Computed properties of Y3TlZnAs3P (R3m)

This crystal was derived from Y3TlZnP4 (P-43m; itself a randomly generated crystal) by replacing 75% of the P by As in an ordered pattern.

Method
We optimised the atoms and lattice with plane-wave PBE in GPAW, keeping the symmetry. We then ran the hybrid HSE06@PBE (GPAW) on the result. For comparison we relaxed it with the machine-learned potential PET-OMat-S.

Computing times, on virtual CPUs of a shared server
Method | k-points | One run
PBE (GPAW) | 4×4×4 | 1.9 min on 2 CPUs
HSE06@PBE (GPAW) | 2×2×2 | 80 s on 2 CPUs
PET-OMat-S | n/a | under 1 s on 1 CPU
One run is the wall time to compute the 9-atom cell from scratch, at fixed geometry with those k-points, plus any analysis of its bands, orbitals and charges, which differs between methods.

Spin-orbit coupling is left out of the properties listed below, though the crystal holds Tl. The formation energy's elemental references include orthorhombic P.

Structure
The crystal is trigonal (R3m). Its primitive cell in extended XYZ format, in Å:
9
Lattice="3.8688 -2.6761 -4.6352 3.8688 5.3522 0 3.8688 -2.6761 4.6352" pbc="T T T"
As 4.7 -1.445 2.503
As 4.7 -1.445 -2.503
As 4.7 2.89 0
P 9.084 0 0
Zn 11.576 0 0
Y 9.646 1.327 2.299
Y 9.646 1.327 -2.299
Y 9.646 -2.654 0
Tl 5.938 0 0

Tl has 3 As at 3.14 and 1 P at 3.15 Å.

Properties
Property | Method and value
Band gap (eV) | PBE gives 0.98, HSE06@PBE gives 1.37
Formation energy (eV/atom) | PBE gives −0.790, PET-OMat-S gives −0.780
Volume per atom (Å³) | PBE gives 31.99, PET-OMat-S gives 32.31
Bulk modulus (GPa) | PET-OMat-S gives 37
Harmonic-mean electron mass (m_e) | PBE gives 0.711
Harmonic-mean hole mass (m_e) | PBE gives 0.80

In PBE the gap is indirect; the conduction edge is mainly Y d.

Stability
At 0 K, PET-OMat-S finds no imaginary vibration in a supercell of 72 atoms.